Relaxed crystal structures

CsHoCoSe3 (Cmcm), relaxed in r2SCAN+rVV10:
{"group": "Cmcm", "cell": {"a": 4.081, "b": 15.828, "c": 10.777}, "sites": [["Cs", "4c", 0, 0.2597, 0.25], ["Ho", "4a", 0, 0, 0], ["Co", "4c", 0, 0.5357, 0.25], ["Se", "4c", 0, 0.9469, 0.25], ["Se", "8f", 0, 0.3824, 0.5619]]}

CsTmCoS3 (Cmcm), relaxed in r2SCAN+rVV10:
{"group": "Cmcm", "cell": {"a": 3.91, "b": 15.28, "c": 10.316}, "sites": [["Cs", "4c", 0, 0.2615, 0.25], ["Tm", "4a", 0, 0, 0], ["Co", "4c", 0, 0.5359, 0.25], ["S", "4c", 0, 0.9511, 0.25], ["S", "8f", 0, 0.3863, 0.5619]]}

CsYZnS3 (Cmcm), relaxed in PBEsol:
{"group": "Cmcm", "cell": {"a": 3.961, "b": 15.234, "c": 10.442}, "sites": [["Cs", "4c", 0, 0.259, 0.25], ["Y", "4a", 0, 0, 0], ["Zn", "4c", 0, 0.5382, 0.25], ["S", "4c", 0, 0.9471, 0.25], ["S", "8f", 0, 0.3848, 0.5612]]}

CsYFeS3 (Cmcm), relaxed in r2SCAN+rVV10:
{"group": "Cmcm", "cell": {"a": 3.99, "b": 15.381, "c": 10.425}, "sites": [["Cs", "4c", 0, 0.259, 0.25], ["Y", "4a", 0, 0, 0], ["Fe", "4c", 0, 0.5306, 0.25], ["S", "4c", 0, 0.9463, 0.25], ["S", "8f", 0, 0.3865, 0.5655]]}

CsYMgS3 (Cmcm), relaxed in r2SCAN+rVV10:
{"group": "Cmcm", "cell": {"a": 4.086, "b": 15.262, "c": 10.753}, "sites": [["Cs", "4c", 0, 0.2634, 0.25], ["Y", "4a", 0, 0, 0], ["Mg", "4c", 0, 0.542, 0.25], ["S", "4c", 0, 0.9522, 0.25], ["S", "8f", 0, 0.3844, 0.5538]]}

CsZnScS3 (Cmcm), relaxed in PBEsol:
{"group": "Cmcm", "cell": {"a": 3.806, "b": 15.247, "c": 9.977}, "sites": [["Cs", "4c", 0, 0.2578, 0.25], ["Sc", "4a", 0, 0, 0], ["Zn", "4c", 0, 0.5372, 0.25], ["S", "4c", 0, 0.9464, 0.25], ["S", "8f", 0, 0.3893, 0.5509]]}

CsZnScS3 (Pnma), relaxed in r2SCAN+rVV10:
{"group": "Pnma", "cell": {"a": 15.527, "b": 3.848, "c": 10.255}, "sites": [["Cs", "4c", 0.2382, 0.25, 0.4673], ["Sc", "4c", 0.0196, 0.25, 0.1467], ["Zn", "4c", 0.9837, 0.25, 0.602], ["S", "4c", 0.929, 0.25, 0.3816], ["S", "4c", 0.0816, 0.25, 0.9221], ["S", "4c", 0.8819, 0.25, 0.7617]]}

CsZnScS3 (R3m), relaxed in r2SCAN+rVV10:
{"group": "R3m", "cell": {"a": 3.831, "c": 33.24}, "sites": [["Cs", "3a", 0, 0, 0], ["Sc", "3a", 0, 0, 0.7863], ["Zn", "3a", 0, 0, 0.2298], ["S", "3a", 0, 0, 0.4108], ["S", "3a", 0, 0, 0.1602], ["S", "3a", 0, 0, 0.5879]]}
